Relaxed point defects in As2TeSe2 (C2/m)

Each is one defect in a periodic cell, named by the atoms that it adds and removes. Nearby atoms may have rearranged, and its site needn't be the most stable one. Unless it was free, the lattice is the bulk crystal's, which may come from another functional.

One Se vacancy (As20Se19Te10, charge +2), loosely relaxed in r2SCAN+rVV10:
49
Lattice="-0.8155 0 9.4733 7.1634 -9.6039 0.0095 7.1634 9.6039 0.0095" pbc="T T T"
Se 5.146 -5.885 0.375
Se 5.261 -1.967 0.365
Se 12.243 -0.002 0.408
Se 5.256 1.965 0.359
Se 5.143 5.879 0.369
As 9.96 -3.684 1.234
As 9.964 3.678 1.235
As 2.918 -2.138 1.304
As 9.884 -0.002 1.313
As 2.918 2.13 1.299
Te 7.19 -3.883 2.478
Te 7.13 0 2.479
Te 7.187 3.877 2.477
Te 7.233 -7.709 2.564
Te 7.238 7.702 2.557
Se 3.458 -3.751 3.07
Se 3.459 3.742 3.065
Se 10.49 -1.924 3.165
Se 10.491 1.922 3.166
Se 3.492 -0.004 3.34
As 8.304 -5.786 3.979
As 8.216 -1.929 3.971
As 8.216 1.926 3.972
As 8.298 5.777 3.977
As 1.257 -0.003 4.057
As 5.014 -1.955 5.426
As 4.994 1.946 5.421
As 5.289 -5.824 5.523
As 12.453 -0.002 5.522
As 5.279 5.817 5.518
Se 10.157 -3.825 6.296
Se 10.187 0.001 6.251
Se 10.166 3.826 6.299
Se 2.858 -2.038 6.382
Se 2.841 2.034 6.378
Te 6.312 -3.833 6.927
Te 6.299 3.824 6.921
Te 6.334 -7.733 7.093
Te 5.93 0 7.113
Te 6.33 7.723 7.088
As 3.572 -3.944 8.056
As 3.567 3.932 8.051
As 10.762 -1.875 8.196
As 10.764 1.862 8.198
As 3.632 -0.016 8.404
Se 8.428 -5.76 9.108
Se 8.354 -1.908 9.084
Se 8.356 1.903 9.083
Se 8.434 5.756 9.107

One Se vacancy (As20Se19Te10, charge -2), relaxed in r2SCAN+rVV10:
49
Lattice="-0.8155 0 9.4733 7.1634 -9.6039 0.0095 7.1634 9.6039 0.0095" pbc="T T T"
Se 5.139 -5.793 0.419
Se 5.164 -1.917 0.391
Se 12.289 0 0.444
Se 5.166 1.914 0.396
Se 5.139 5.797 0.428
As 9.963 -3.868 1.279
As 2.728 -1.965 1.282
As 2.734 1.976 1.282
As 9.964 3.888 1.271
As 9.945 0.009 1.357
Te 7.152 -3.887 2.519
Te 7.159 0.001 2.514
Te 7.159 3.885 2.524
Te 7.299 -7.763 2.615
Te 7.304 7.757 2.625
Se 3.403 -3.832 3.245
Se 10.484 -1.924 3.21
Se 10.49 1.912 3.211
Se 3.395 3.822 3.247
As 1.695 0 3.644
As 8.312 -5.739 4.046
As 8.241 -1.953 4.005
As 8.248 1.95 4.008
As 8.323 5.731 4.054
As 4.848 -1.292 5.153
As 4.861 1.327 5.18
As 5.282 -5.785 5.511
As 12.359 -0.002 5.524
As 5.274 5.779 5.516
Se 10.172 3.861 6.349
Se 10.163 -3.869 6.354
Se 2.848 -1.855 6.374
Se 10.108 -0.005 6.363
Se 2.846 1.862 6.385
Te 6.305 -3.867 6.929
Te 6.288 -0.009 6.91
Te 6.306 3.862 6.93
Te 6.303 -7.722 7.019
Te 6.304 7.715 7.017
As 3.724 -3.747 8.004
As 3.716 3.757 8.018
As 10.755 -1.949 8.253
As 3.61 -0.001 8.308
As 10.756 1.952 8.253
Se 8.363 -5.825 9.142
Se 8.378 -1.948 9.138
Se 1.219 -0.006 9.123
Se 8.377 1.943 9.138
Se 8.361 5.819 9.144

One Se vacancy (As20Se19Te10, charge +1, atomic moments summing to 0.5 μB), relaxed in r2SCAN+rVV10:
49
Lattice="-0.8155 0 9.4733 7.1634 -9.6039 0.0095 7.1634 9.6039 0.0095" pbc="T T T"
Se 5.157 -5.856 0.378
Se 5.204 -1.939 0.36
Se 12.27 -0.002 0.428
Se 5.202 1.936 0.356
Se 5.155 5.852 0.377
As 9.976 -3.722 1.244
As 9.978 3.716 1.243
As 2.93 -2.09 1.295
As 9.908 -0.001 1.343
As 2.93 2.085 1.294
Te 7.198 -3.89 2.47
Te 7.138 0 2.48
Te 7.197 3.886 2.465
Te 7.206 -7.7 2.576
Te 7.203 7.697 2.569
Se 3.443 -3.754 3.077
Se 3.447 3.747 3.076
Se 10.508 -1.929 3.184
Se 10.508 1.923 3.185
Se 3.49 -0.004 3.302
As 8.314 -5.783 3.986
As 8.234 -1.937 3.962
As 1.237 -0.004 4.035
As 8.234 1.934 3.961
As 8.306 5.779 3.982
As 5.083 -1.914 5.439
As 5.075 1.907 5.435
As 5.237 -5.792 5.504
As 12.398 -0.004 5.529
As 5.235 5.786 5.505
Se 10.131 -3.84 6.324
Se 10.141 -0.001 6.293
Se 10.133 3.838 6.324
Se 2.887 -1.988 6.379
Se 2.879 1.985 6.373
Te 6.301 -3.818 6.919
Te 6.296 3.809 6.919
Te 6.338 -7.716 7.047
Te 6.101 -0.001 6.984
Te 6.337 7.707 7.049
As 3.558 -3.892 8.056
As 3.555 3.877 8.055
As 10.772 -1.889 8.215
As 10.772 1.876 8.216
As 3.461 -0.013 8.418
Se 8.425 -5.756 9.105
Se 8.372 -1.909 9.102
Se 8.373 1.901 9.101
Se 8.429 5.747 9.103

One Te vacancy (As20Se20Te9, charge +2), relaxed in r2SCAN+rVV10:
49
Lattice="-0.8155 0 9.4733 7.1634 -9.6039 0.0095 7.1634 9.6039 0.0095" pbc="T T T"
Se 5.192 -5.793 0.328
Se 5.195 5.797 0.331
Se 5.221 -1.949 0.383
Se 5.22 1.954 0.379
Se 12.292 0.002 0.46
As 10.01 -3.715 1.205
As 2.876 -1.95 1.249
As 2.873 1.957 1.243
As 10.004 3.722 1.198
As 9.958 0.004 1.399
Te 7.293 -7.653 2.537
Te 7.292 7.654 2.534
Te 7.329 -3.912 2.611
Te 7.207 0 2.612
Te 7.327 3.914 2.613
Se 10.602 -1.858 3.181
Se 3.406 -0.004 3.2
Se 10.602 1.858 3.181
Se 3.584 -3.828 3.326
Se 3.585 3.83 3.327
As 1.161 -0.001 4.018
As 8.373 -5.826 4.137
As 8.365 -1.923 4.073
As 8.366 1.924 4.072
As 8.372 5.828 4.136
As 4.595 -2.199 4.969
As 4.595 2.201 4.97
As 5.109 -5.899 5.477
As 5.11 5.897 5.476
As 12.432 -0.001 5.565
Se 10.163 0 6.346
Se 10.033 -3.795 6.385
Se 2.703 -1.982 6.374
Se 2.702 1.985 6.375
Se 10.031 3.797 6.385
Te 6.118 -3.751 6.624
Te 6.119 3.748 6.623
Te 6.267 -7.687 7.104
Te 6.268 7.683 7.103
As 3.555 -3.916 8.076
As 3.556 3.908 8.076
As 10.766 -1.875 8.233
As 10.764 1.869 8.233
As 3.855 -0.003 8.325
Se 1.513 -0.001 9.035
Se 8.416 -5.743 9.147
Se 8.344 -1.974 9.148
Se 8.342 1.971 9.147
Se 8.415 5.737 9.145

One As vacancy (As19Se20Te10, charge -3), relaxed in r2SCAN+rVV10:
49
Lattice="-0.8155 0 9.4733 7.1634 -9.6039 0.0095 7.1634 9.6039 0.0095" pbc="T T T"
Se 5.169 -5.676 0.361
Se 5.097 -1.883 0.365
Se 12.392 -0.002 0.382
Se 5.092 1.884 0.364
Se 5.167 5.68 0.36
As 9.94 -3.927 1.158
As 9.943 3.927 1.162
As 10.065 0 1.298
As 2.581 -1.732 1.649
As 2.581 1.732 1.648
Te 7.266 0.001 2.444
Te 7.208 -3.764 2.471
Te 7.209 3.762 2.469
Te 7.173 -7.687 2.638
Te 7.174 7.687 2.64
Se 10.649 -1.893 3.106
Se 10.649 1.889 3.106
Se 3.32 -3.848 3.175
Se 3.319 3.842 3.171
Se 3.274 0 3.253
As 8.407 -1.894 3.928
As 8.407 1.893 3.929
As 8.207 -5.715 3.984
As 8.207 5.712 3.985
As 5.305 -5.768 5.525
As 5.09 -1.937 5.465
As 12.498 -0.002 5.489
As 5.087 1.934 5.464
As 5.302 5.767 5.52
Se 10.209 -3.779 6.248
Se 2.85 -1.962 6.272
Se 10.25 0.002 6.329
Se 2.847 1.962 6.276
Se 10.208 3.777 6.251
Te 6.235 0 6.903
Te 6.432 -7.687 7.01
Te 6.326 -3.773 6.984
Te 6.321 3.773 6.98
Te 6.431 7.68 7.01
As 3.511 -3.714 8.2
As 10.794 -1.955 8.173
As 10.792 1.952 8.169
As 3.509 3.708 8.196
As 3.467 -0.005 8.358
Se 8.347 -5.735 9.041
Se 8.449 -1.903 9.023
Se 8.45 1.901 9.023
Se 8.348 5.73 9.042
Se 1.081 -0.005 9.238

One As vacancy (As19Se20Te10, charge -2, atomic moments summing to 0.6 μB), relaxed in r2SCAN+rVV10:
49
Lattice="-0.8155 0 9.4733 7.1634 -9.6039 0.0095 7.1634 9.6039 0.0095" pbc="T T T"
Se 5.172 -5.694 0.371
Se 5.096 -1.898 0.404
Se 12.382 0.001 0.367
Se 5.096 1.897 0.407
Se 5.176 5.695 0.371
As 9.948 -3.912 1.204
As 9.946 3.915 1.204
As 10.057 -0.001 1.329
As 2.689 -1.747 1.565
As 2.688 1.745 1.568
Te 7.096 -7.71 2.505
Te 7.224 -3.807 2.464
Te 7.285 -0.001 2.486
Te 7.22 3.805 2.463
Te 7.093 7.713 2.508
Se 3.307 -3.814 3.201
Se 10.637 -1.921 3.158
Se 3.263 -0.001 3.203
Se 10.637 1.92 3.155
Se 3.31 3.808 3.201
As 8.181 -5.812 3.955
As 8.403 -1.931 3.964
As 8.403 1.93 3.961
As 8.178 5.808 3.955
As 5.275 -5.738 5.504
As 5.14 -1.924 5.463
As 12.397 0.002 5.465
As 5.136 1.92 5.462
As 5.274 5.735 5.504
Se 10.184 -3.818 6.292
Se 2.898 -1.929 6.325
Se 2.895 1.93 6.324
Se 10.183 3.818 6.29
Se 10.165 0 6.353
Te 6.27 -0.002 6.922
Te 6.381 -7.692 6.954
Te 6.335 -3.772 6.967
Te 6.337 3.767 6.961
Te 6.38 7.69 6.95
As 3.526 -3.756 8.204
As 10.783 -1.945 8.179
As 10.783 1.942 8.177
As 3.527 3.747 8.206
As 3.506 -0.002 8.307
Se 8.372 -5.706 9.056
Se 8.444 -1.902 9.082
Se 8.445 1.896 9.082
Se 8.369 5.702 9.053
Se 1.147 -0.001 9.185

One interstitial Se atom (As20Se21Te10, charge -2), loosely relaxed in r2SCAN+rVV10:
51
Lattice="-0.8155 0 9.4733 7.1634 -9.6039 0.0095 7.1634 9.6039 0.0095" pbc="T T T"
Se 5.285 5.755 0.099
Se 5.235 -5.782 0.313
Se 5.25 -1.896 0.298
Se 5.082 2.094 0.338
Se 12.253 -0.177 0.356
As 2.71 2.052 1.139
As 9.878 -0.129 1.153
As 2.929 -1.823 1.411
As 10.082 3.753 1.42
As 10.233 -3.832 1.78
Te 7.029 -3.842 2.225
Te 7.106 0.203 2.337
Te 7.115 -7.88 2.366
Te 7.46 3.751 2.721
Te 7.491 7.789 2.708
Se 5.21 5.81 3.037
Se 3.662 0.129 3.077
Se 10.812 1.795 3.086
Se 3.57 -3.847 3.224
Se 10.052 -1.836 3.424
Se 2.915 3.767 3.398
As 7.743 -5.806 3.864
As 7.714 -1.861 3.857
As 1.462 0.197 4.014
As 8.605 1.726 4.004
As 8.536 5.764 4.172
As 5.105 -5.765 5.488
As 5.102 -1.92 5.487
As 12.403 -0.002 5.462
As 5.254 1.919 5.46
As 5.318 5.755 5.577
Se 10.143 -3.837 6.133
Se 10.124 0.033 6.285
Se 2.967 1.888 6.262
Se 2.868 -1.853 6.361
Se 10.035 3.768 6.372
Te 6.308 -7.675 6.929
Te 6.284 -3.842 6.911
Te 6.306 -0.016 6.936
Te 6.41 3.653 7.099
Te 6.402 7.85 7.069
As 10.74 -2.003 8.111
As 3.536 0.073 8.101
As 10.699 1.838 8.117
As 3.578 3.917 8.096
As 3.568 -3.841 8.337
Se 8.4 -5.712 9.057
Se 8.402 -1.977 9.062
Se 1.216 -0.004 9.127
Se 8.38 1.914 9.135
Se 8.445 5.764 9.29

One interstitial Te atom (As20Se20Te11, charge -2), loosely relaxed in r2SCAN+rVV10:
51
Lattice="-0.8155 0 9.4733 7.1634 -9.6039 0.0095 7.1634 9.6039 0.0095" pbc="T T T"
Se 5.229 2.024 0.239
Se 5.217 -5.879 0.253
Se 12.282 0.024 0.39
Se 5.137 5.72 0.398
As 2.883 1.945 1.122
As 9.923 -3.91 1.23
As 9.87 0.012 1.185
As 10.041 3.808 1.16
As 3.368 -1.927 1.903
Te 6.89 -4.061 2.006
Te 6.885 0.206 2.016
Te 7.275 -7.756 2.521
Te 7.825 7.667 2.478
Te 7.3 3.901 2.577
Te 12.135 -1.907 3.177
Se 10.467 1.668 3.187
Se 3.286 4.089 3.175
Se 3.565 -3.897 3.377
Se 3.536 0.051 3.382
As 7.071 -1.932 3.575
As 8.139 -5.593 3.821
As 8.18 1.722 3.841
Se 9.264 -1.919 4.115
As 1.228 0.15 4.192
As 8.444 5.581 4.262
As 4.912 -1.921 5.296
As 5.111 -5.915 5.365
As 12.443 -0.072 5.374
As 5.149 2.085 5.366
As 5.277 5.866 5.366
Se 2.897 2.069 6.161
Se 10.015 3.723 6.18
Se 10.176 -3.794 6.305
Se 10.182 -0.05 6.312
Se 2.687 -1.924 6.546
Te 6.202 -3.873 6.645
Te 6.217 0.027 6.643
Te 6.36 -7.603 7.047
Te 6.378 3.797 7.044
Te 6.369 7.701 6.963
As 3.636 -3.741 8.111
As 10.71 -1.902 8.082
As 3.653 -0.067 8.107
As 10.889 1.787 8.099
As 3.739 3.988 8.067
Se 8.381 -1.896 8.835
Se 8.419 -5.679 9.13
Se 8.408 1.833 9.138
Se 1.356 0.027 9.238
Se 4.898 -1.909 9.334
Se 8.511 5.737 9.276

One interstitial As atom (As21Se20Te10, charge +5), relaxed in r2SCAN+rVV10:
51
Lattice="-0.8155 0 9.4733 7.1634 -9.6039 0.0095 7.1634 9.6039 0.0095" pbc="T T T"
Se 5.35 -5.653 0.318
Se 5.022 -1.809 0.33
Se 12.492 -0.02 0.314
Se 4.844 1.908 0.418
Se 5.159 5.725 0.393
As 2.648 -1.915 1.158
As 10.017 -0.026 1.202
As 2.627 1.69 1.41
As 10.053 3.954 1.437
As 10.097 -3.919 1.503
Te 7.374 0.025 2.346
Te 7.391 3.837 2.381
Te 7.201 7.672 2.61
Te 7.251 -3.928 2.983
Se 3.438 0.022 3.08
Se 3.665 3.818 3.098
Se 3.417 -3.78 3.195
Se 10.67 -1.955 3.212
Se 10.617 2.024 3.303
Te 7.215 -7.624 3.386
As 8.42 -1.791 4.02
As 8.312 1.91 3.979
As 8.297 5.732 4.045
As 1.342 -0.239 4.223
As 8.931 -5.656 4.513
As 4.566 -5.668 4.962
As 12.173 -0.245 5.267
As 5.215 5.725 5.442
As 5.096 -1.793 5.466
As 5.197 1.907 5.509
Te 6.292 -7.628 6.096
Se 2.895 2.024 6.188
Se 10.095 -3.78 6.289
Se 2.844 -1.949 6.267
Se 10.074 0.018 6.404
Se 9.837 3.816 6.385
Te 6.26 -3.932 6.509
Te 6.314 7.662 6.876
Te 6.143 0.022 7.138
Te 6.12 3.832 7.108
As 3.416 -3.927 7.976
As 3.451 3.946 8.041
As 10.881 1.684 8.076
As 10.871 -1.92 8.326
As 3.497 -0.023 8.279
Se 8.661 1.903 9.067
Se 8.354 5.724 9.092
Se 8.155 -5.664 9.16
Se 8.495 -1.812 9.152
Se 1.025 -0.02 9.166
As 6.348 -4.047 9.473

One interstitial As atom (As21Se20Te10, charge +3), relaxed in r2SCAN+rVV10:
51
Lattice="-0.8155 0 9.4733 7.1634 -9.6039 0.0095 7.1634 9.6039 0.0095" pbc="T T T"
Se 5.323 -5.721 0.317
Se 12.333 0.038 0.339
Se 5.085 -1.846 0.353
Se 5.131 1.879 0.374
Se 5.116 5.745 0.396
As 2.752 -1.9 1.228
As 9.901 0.042 1.189
As 2.801 1.766 1.376
As 10.019 3.932 1.444
As 10.108 -3.865 1.538
Te 7.261 -0.014 2.447
Te 7.377 3.834 2.367
Te 7.172 7.692 2.481
Te 7.275 -7.638 2.645
Te 7.188 -3.923 2.95
Se 3.381 0.009 3.14
Se 3.577 3.845 3.135
Se 3.37 -3.817 3.176
Se 10.661 -1.943 3.206
Se 10.592 1.964 3.232
As 8.435 -1.817 4.044
As 1.11 -0.044 4.01
As 8.327 1.908 3.968
As 8.261 5.79 3.99
As 8.587 -5.894 4.205
As 4.924 -5.894 5.28
As 5.071 -1.816 5.44
As 12.4 -0.046 5.468
As 5.185 1.909 5.518
As 5.25 5.785 5.494
Se 10.14 -3.814 6.31
Se 2.847 -1.939 6.277
Se 10.13 0.008 6.345
Se 2.92 1.968 6.254
Se 9.932 3.844 6.348
Te 6.32 -3.92 6.539
Te 6.237 -7.641 6.831
Te 6.254 -0.014 7.033
Te 6.337 7.691 7
Te 6.135 3.832 7.122
As 3.407 -3.877 7.947
As 3.488 3.929 8.041
As 10.709 1.761 8.108
As 10.764 -1.904 8.258
As 3.611 0.043 8.292
Se 8.43 -1.851 9.129
Se 1.181 0.036 9.144
Se 8.379 1.875 9.111
Se 8.398 5.742 9.091
Se 8.182 -5.735 9.16
As 6.351 -4.139 9.479

One interstitial As atom (As21Se20Te10, charge +6, atomic moments summing to 0.7 μB), loosely relaxed in r2SCAN+rVV10:
51
Lattice="-0.8155 0 9.4733 7.1634 -9.6039 0.0095 7.1634 9.6039 0.0095" pbc="T T T"
Se 5.057 -1.818 0.309
Se 12.48 -0.029 0.335
Se 5.368 -5.654 0.357
Se 4.868 1.91 0.414
Se 5.167 5.729 0.385
As 2.645 -1.916 1.149
As 9.988 -0.022 1.202
As 2.636 1.668 1.385
As 10.029 3.983 1.425
As 10.101 -3.92 1.519
Te 7.367 0.045 2.372
Te 7.384 3.832 2.388
Te 7.22 7.676 2.563
Te 7.329 -3.924 2.911
Se 3.455 0.026 3.067
Se 3.7 3.827 3.076
Se 3.403 -3.775 3.195
Se 10.688 -1.981 3.168
Se 10.608 2.037 3.336
Te 7.203 -7.62 3.4
As 8.448 -1.797 3.999
As 8.3 1.928 4.011
As 8.286 5.746 4.034
As 1.34 -0.243 4.192
As 9.006 -5.692 4.552
As 4.486 -5.705 4.922
As 12.169 -0.248 5.299
As 5.072 -1.8 5.49
As 5.21 1.923 5.477
As 5.226 5.736 5.451
Te 6.299 -7.624 6.081
Se 2.904 2.038 6.156
Se 10.108 -3.774 6.289
Se 2.831 -1.978 6.31
Se 10.05 0.02 6.417
Se 9.799 3.825 6.409
Te 6.189 -3.928 6.578
Te 6.293 7.667 6.92
Te 6.15 0.042 7.114
Te 6.124 3.827 7.103
As 3.415 -3.926 7.959
As 10.874 1.663 8.095
As 3.473 3.972 8.051
As 10.876 -1.919 8.336
As 3.528 -0.019 8.28
Se 8.138 -5.664 9.123
Se 1.037 -0.032 9.147
Se 8.644 1.903 9.071
Se 8.346 5.728 9.099
Se 8.461 -1.824 9.177
As 6.348 -4.062 9.47

One interstitial As atom (As21Se20Te10, charge +4, atomic moments summing to 0.7 μB), relaxed in r2SCAN+rVV10:
51
Lattice="-0.8155 0 9.4733 7.1634 -9.6039 0.0095 7.1634 9.6039 0.0095" pbc="T T T"
Se 5.337 -5.658 0.303
Se 5.093 -1.848 0.349
Se 12.355 0.054 0.337
Se 5.14 1.858 0.369
Se 5.152 5.742 0.374
As 2.718 -1.894 1.204
As 9.903 0.044 1.206
As 2.806 1.749 1.379
As 10.138 -3.876 1.522
As 10.005 3.938 1.456
Te 7.399 3.832 2.393
Te 7.294 -0.027 2.474
Te 7.195 7.683 2.472
Te 7.3 -7.644 2.665
Te 7.266 -3.942 2.906
Se 3.392 0.007 3.127
Se 3.615 3.831 3.122
Se 3.375 -3.802 3.157
Se 10.698 -1.99 3.196
Se 10.617 1.989 3.279
As 1.134 -0.07 4.026
As 8.339 1.908 4.014
As 8.284 5.799 4.008
As 8.475 -1.863 4.05
As 8.649 -5.916 4.224
As 4.884 -5.876 5.253
As 5.033 -1.831 5.423
As 12.368 -0.052 5.453
As 5.143 1.92 5.483
As 5.217 5.805 5.49
Se 2.87 1.969 6.239
Se 10.123 -3.801 6.337
Se 2.818 -1.967 6.27
Se 9.907 3.872 6.346
Se 10.104 0.022 6.351
Te 6.258 -3.895 6.577
Te 6.214 -7.634 6.801
Te 6.229 -0.009 6.988
Te 6.309 7.701 7.009
Te 6.117 3.837 7.087
As 3.384 -3.893 7.963
As 3.495 3.939 8.038
As 10.703 1.746 8.11
As 10.781 -1.889 8.281
As 3.617 0.029 8.304
Se 8.177 -5.706 9.141
Se 1.169 0.037 9.138
Se 8.371 1.859 9.13
Se 8.366 5.73 9.099
Se 8.42 -1.848 9.179
As 6.374 -4.111 9.47

One interstitial As atom (As21Se20Te10, charge +2, atomic moments summing to 0.6 μB), relaxed in r2SCAN+rVV10:
51
Lattice="-0.8155 0 9.4733 7.1634 -9.6039 0.0095 7.1634 9.6039 0.0095" pbc="T T T"
Se 5.249 -5.685 0.32
Se 5.148 -1.924 0.335
Se 12.337 0.022 0.371
Se 5.135 1.879 0.355
Se 5.138 5.742 0.401
As 2.774 -1.922 1.267
As 9.932 0.055 1.26
As 2.771 1.826 1.297
As 9.968 3.909 1.349
As 10.081 -3.856 1.485
Te 7.298 3.841 2.445
Te 7.272 -0.031 2.483
Te 7.225 7.666 2.485
Te 7.263 -7.665 2.562
Te 7.194 -3.865 2.941
Se 3.388 -3.838 3.142
Se 3.394 0.005 3.117
Se 3.525 3.806 3.142
Se 10.674 -1.919 3.216
Se 10.582 1.924 3.18
As 1.14 -0.031 3.991
As 8.327 1.908 3.978
As 8.305 5.766 4.015
As 8.483 -1.779 4.11
As 8.524 -5.92 4.155
As 4.98 -5.927 5.32
As 5.034 -1.785 5.381
As 12.37 -0.032 5.491
As 5.183 1.905 5.509
As 5.205 5.766 5.467
Se 10.122 -3.829 6.341
Se 2.841 -1.919 6.268
Se 2.928 1.925 6.305
Se 9.983 3.807 6.342
Se 10.117 0.005 6.366
Te 6.321 -3.872 6.537
Te 6.245 -7.663 6.919
Te 6.244 -0.031 7.004
Te 6.201 3.84 7.048
Te 6.292 7.665 6.991
As 3.433 -3.866 8
As 3.538 3.914 8.131
As 10.743 -1.918 8.218
As 3.581 0.052 8.223
As 10.74 1.828 8.191
Se 8.371 -1.929 9.148
Se 1.179 0.014 9.113
Se 8.372 1.874 9.129
Se 8.375 5.736 9.082
Se 8.251 -5.688 9.169
As 6.351 -3.931 9.474

Se in place of one As atom (As19Se21Te10, charge +1), loosely relaxed in r2SCAN+rVV10:
50
Lattice="-0.8155 0 9.4733 7.1634 -9.6039 0.0095 7.1634 9.6039 0.0095" pbc="T T T"
Se 5.117 -1.9 0.442
Se 12.32 0.002 0.397
Se 5.119 1.902 0.44
Se 5.225 -5.8 0.484
Se 5.225 5.804 0.485
As 2.751 -1.983 1.244
As 2.754 1.988 1.249
As 9.959 0.004 1.292
As 10.028 -3.786 1.41
As 10.029 3.793 1.41
Te 7.008 -7.567 2.194
Te 7.004 7.566 2.191
Te 7.162 -3.784 2.412
Te 7.163 3.784 2.412
Te 7.188 0 2.485
Se 3.275 -3.833 3.203
Se 10.522 -1.948 3.241
Se 10.525 1.945 3.239
Se 3.277 3.83 3.204
Se 3.251 -0.003 3.406
Se 0.956 0.001 3.692
As 8.129 -5.774 3.862
As 8.127 5.774 3.86
As 8.236 -1.932 3.991
As 8.239 1.932 3.99
As 5.235 -5.751 5.519
As 5.295 -1.904 5.534
As 12.408 -0.001 5.498
As 5.297 1.903 5.534
As 5.235 5.75 5.52
Se 10.15 -3.868 6.393
Se 3.028 -1.959 6.37
Se 10.165 0.001 6.363
Se 3.028 1.959 6.368
Se 10.15 3.87 6.393
Te 6.369 -7.685 6.96
Te 6.381 -3.847 7.004
Te 6.394 -0.001 7.041
Te 6.38 3.844 7.004
Te 6.366 7.683 6.963
As 3.607 -3.769 8.14
As 3.606 3.765 8.139
As 10.781 -1.918 8.2
As 3.594 -0.002 8.241
As 10.782 1.916 8.2
Se 8.432 -5.797 9.109
Se 8.44 -1.917 9.134
Se 1.241 -0.003 9.056
Se 8.441 1.913 9.132
Se 8.433 5.79 9.108

Te in place of one As atom (As19Se20Te11, charge +1), loosely relaxed in r2SCAN+rVV10:
50
Lattice="-0.8155 0 9.4733 7.1634 -9.6039 0.0095 7.1634 9.6039 0.0095" pbc="T T T"
Se 5.127 -5.783 0.397
Se 5.137 -1.928 0.377
Se 12.287 0.001 0.416
Se 5.137 1.934 0.374
Se 5.128 5.785 0.397
As 2.804 1.964 1.248
As 9.94 -3.801 1.321
As 2.811 -1.949 1.259
As 9.94 0.004 1.299
As 9.938 3.815 1.315
Te 7.127 -7.593 2.444
Te 7.124 7.591 2.444
Te 7.168 -3.807 2.471
Te 7.163 0.001 2.467
Te 7.169 3.809 2.467
Se 3.382 -3.868 3.15
Se 3.553 -0.005 3.13
Se 3.384 3.862 3.149
Se 10.521 -1.916 3.181
Se 10.519 1.91 3.181
As 8.296 -5.716 3.963
As 8.253 -1.903 3.976
Te 1.185 -0.003 4.005
As 8.253 1.905 3.976
As 8.293 5.716 3.961
As 5.235 -5.761 5.522
As 5.245 -1.925 5.53
As 5.252 1.921 5.53
As 5.231 5.758 5.522
As 12.354 0 5.558
Se 10.133 -3.837 6.336
Se 2.984 -1.922 6.315
Se 10.084 0.001 6.331
Se 2.987 1.918 6.31
Se 10.136 3.836 6.337
Te 6.336 -7.681 7.005
Te 6.336 -3.853 7.028
Te 6.328 -0.003 7.038
Te 6.335 3.851 7.028
Te 6.333 7.679 7.004
As 3.578 -3.881 8.186
As 10.714 -1.901 8.188
As 3.557 0.002 8.171
As 10.714 1.9 8.186
As 3.58 3.875 8.185
Se 8.387 -5.766 9.102
Se 8.371 -1.916 9.094
Se 1.215 -0.002 9.087
Se 8.372 1.912 9.092
Se 8.389 5.758 9.102

As in place of one Se atom (As21Se19Te10, charge -1), loosely relaxed in r2SCAN+rVV10:
50
Lattice="-0.8155 0 9.4733 7.1634 -9.6039 0.0095 7.1634 9.6039 0.0095" pbc="T T T"
Se 5.122 -5.756 0.355
Se 5.119 -1.916 0.41
Se 12.332 0.004 0.392
Se 5.127 1.913 0.414
Se 5.125 5.758 0.36
As 9.91 -3.869 1.206
As 9.904 3.869 1.199
As 9.997 0.001 1.321
As 2.866 -1.769 1.479
As 2.867 1.773 1.476
Te 7.182 -7.689 2.541
Te 7.189 -3.853 2.469
Te 7.211 0 2.454
Te 7.185 3.85 2.469
Te 7.177 7.694 2.542
Se 3.394 -3.833 3.166
Se 10.552 -1.91 3.169
As 3.477 0.001 3.196
Se 10.55 1.906 3.167
Se 3.395 3.829 3.168
As 8.302 -5.758 3.98
As 8.301 -1.92 3.959
As 1.143 0.001 4.016
As 8.3 1.92 3.956
As 8.301 5.758 3.973
As 5.254 -5.744 5.502
As 5.174 -1.931 5.496
As 12.406 -0.002 5.522
As 5.181 1.928 5.5
As 5.265 5.737 5.506
Se 10.171 -3.814 6.293
Se 2.92 -1.901 6.312
Se 10.143 -0.001 6.324
Se 2.926 1.906 6.315
Se 10.159 3.811 6.287
Te 6.334 -7.672 7.005
Te 6.339 -3.815 6.986
Te 6.286 -0.006 6.969
Te 6.346 3.807 6.997
Te 6.338 7.67 7.009
As 3.5 -3.865 8.185
As 10.742 -1.92 8.172
As 3.499 0.001 8.225
As 10.743 1.914 8.17
As 3.503 3.854 8.196
Se 8.357 -5.681 9.046
Se 8.353 5.675 9.043
Se 8.39 -1.907 9.081
Se 1.186 0 9.134
Se 8.388 1.898 9.082

As in place of one Te atom (As21Se20Te9, charge -1), relaxed in r2SCAN+rVV10:
50
Lattice="-0.8155 0 9.4733 7.1634 -9.6039 0.0095 7.1634 9.6039 0.0095" pbc="T T T"
Se 5.122 -5.75 0.39
Se 5.145 -1.894 0.351
Se 12.283 0.001 0.411
Se 5.144 1.897 0.351
Se 5.121 5.754 0.394
As 2.747 -1.83 1.22
As 2.745 1.835 1.217
As 9.954 -3.875 1.321
As 9.928 0.001 1.278
As 9.954 3.877 1.32
Te 7.154 0.001 2.437
Te 7.168 -7.675 2.5
Te 7.162 -3.849 2.502
Te 7.168 3.85 2.504
Te 7.17 7.673 2.503
Se 3.379 0 3.146
Se 3.399 -3.876 3.159
Se 10.514 -1.925 3.175
Se 10.518 1.92 3.175
Se 3.396 3.876 3.159
As 8.313 -5.756 3.972
As 8.255 -1.902 3.957
As 1.117 0.001 3.959
As 8.26 1.901 3.958
As 8.318 5.755 3.975
As 5.25 -5.727 5.525
As 12.356 -0.003 5.532
As 5.254 5.725 5.529
As 5.339 -1.802 5.581
As 5.343 1.801 5.582
Se 10.152 -3.842 6.321
Se 3.022 -1.924 6.267
Se 10.104 0 6.338
Se 3.025 1.929 6.268
Se 10.15 3.844 6.323
Te 6.318 -7.68 7.003
Te 6.358 -3.805 7.032
Te 6.36 3.801 7.036
Te 6.32 7.677 7.009
As 6.144 -0.002 7.112
As 3.571 -3.794 8.146
As 3.767 -0.003 8.099
As 3.569 3.785 8.144
As 10.707 -1.94 8.201
As 10.707 1.929 8.2
Se 8.384 -5.799 9.064
Se 8.365 -1.911 9.086
Se 1.13 -0.001 9.124
Se 8.365 1.907 9.086
Se 8.385 5.793 9.068
